Relaxed structures: I41/amd Sn(100) on Pm-3m Po(110)

5 cells of Sn(100) on 6 of Po(110), with [01-1] along [001]; the film is strained by +3.8% and −3.3% in the plane and −0.2% along its normal. The learned potential PET-MAD placed the film on the substrate, for up to three pairs of terminations. DFT then relaxed up to 6 Å on each side of the interface, with the rest of the substrate held and the rest of the film rigid, and the same atoms of each slab alone.

The interface (Po30Sn40), relaxed in r2SCAN+rVV10:
70
Lattice="6.6302 0 0 0 14.0648 0 0 0 34.56" pbc="T T F"
Po 3.296 4.676 6.965
Po 6.611 4.676 6.965
Po 3.296 9.364 6.965
Po 6.611 9.364 6.965
Po 3.296 14.053 6.965
Po 6.611 14.053 6.965
Po 3.304 2.34 9.12
Po 6.619 2.34 9.12
Po 3.304 7.029 9.12
Po 6.619 7.029 9.12
Po 3.304 11.717 9.12
Po 6.619 11.717 9.12
Po 0 0 11.439
Po 3.315 0 11.439
Po 0 4.688 11.439
Po 3.315 4.688 11.439
Po 0 9.377 11.439
Po 3.315 9.377 11.439
Po 0.068 2.295 13.808
Po 3.389 2.295 13.816
Po 3.234 7.031 13.778
Po 6.559 7.001 13.779
Po 0.011 11.732 13.764
Po 3.323 11.737 13.781
Po 3.339 4.611 16.021
Po 6.341 9.37 16.029
Po 0.272 13.977 16.126
Po 0.033 4.608 16.226
Po 3.021 9.449 16.159
Po 3.586 13.863 16.206
Sn 3.425 11.63 18.503
Sn 6.055 3.06 18.89
Sn 0.803 6.032 19.008
Sn 6.048 10.127 19.026
Sn 2.084 1.642 19.09
Sn 3.385 4.457 19.119
Sn 2.098 8.752 19.146
Sn 0.719 12.875 19.062
Sn 4.704 7.264 19.168
Sn 4.776 0.332 19.309
Sn 0.047 4.416 21.651
Sn 1.457 0.389 21.898
Sn 5.458 8.816 21.879
Sn 2.709 10.048 21.857
Sn 4.005 12.821 21.891
Sn 2.776 3.185 21.957
Sn 4.132 6.016 21.968
Sn 1.382 7.213 22.017
Sn 0.142 11.643 21.958
Sn 5.361 1.636 22.061
Sn 4.811 0.449 24.873
Sn 2.02 1.575 24.879
Sn 6.137 3.262 24.873
Sn 3.346 4.388 24.879
Sn 0.833 6.075 24.873
Sn 4.673 7.201 24.879
Sn 2.159 8.888 24.873
Sn 5.998 10.014 24.879
Sn 3.485 11.701 24.873
Sn 0.694 12.827 24.879
Sn 1.443 0.341 27.635
Sn 5.39 1.689 27.627
Sn 2.769 3.154 27.635
Sn 0.086 4.502 27.627
Sn 4.096 5.967 27.635
Sn 1.412 7.315 27.627
Sn 5.422 8.78 27.635
Sn 2.738 10.128 27.627
Sn 0.117 11.593 27.635
Sn 4.064 12.941 27.627

The strained slab of I41/amd Sn(100) alone (Sn40), relaxed in r2SCAN+rVV10:
40
Lattice="6.6302 0 0 0 14.0648 0 0 0 21.6" pbc="T T F"
Sn 4.731 0.309 6.562
Sn 2.069 1.695 6.569
Sn 6.056 3.122 6.562
Sn 3.393 4.508 6.569
Sn 0.75 5.935 6.556
Sn 4.72 7.32 6.576
Sn 2.078 8.747 6.559
Sn 6.048 10.135 6.57
Sn 3.405 11.56 6.563
Sn 0.743 12.949 6.569
Sn 1.443 0.368 9.313
Sn 5.35 1.633 9.305
Sn 2.769 3.184 9.308
Sn 0.047 4.445 9.304
Sn 4.094 5.995 9.317
Sn 1.372 7.257 9.299
Sn 5.42 8.807 9.313
Sn 2.699 10.069 9.303
Sn 0.118 11.618 9.31
Sn 4.024 12.884 9.305
Sn 4.79 0.43 12.282
Sn 1.999 1.556 12.288
Sn 6.116 3.243 12.282
Sn 3.325 4.369 12.288
Sn 0.811 6.056 12.282
Sn 4.651 7.182 12.288
Sn 2.137 8.869 12.282
Sn 5.977 9.995 12.288
Sn 3.463 11.682 12.282
Sn 0.673 12.808 12.288
Sn 1.422 0.322 15.044
Sn 5.369 1.67 15.036
Sn 2.748 3.135 15.044
Sn 0.065 4.483 15.036
Sn 4.074 5.947 15.044
Sn 1.391 7.296 15.036
Sn 5.4 8.761 15.044
Sn 2.717 10.109 15.036
Sn 0.096 11.573 15.044
Sn 4.043 12.922 15.036
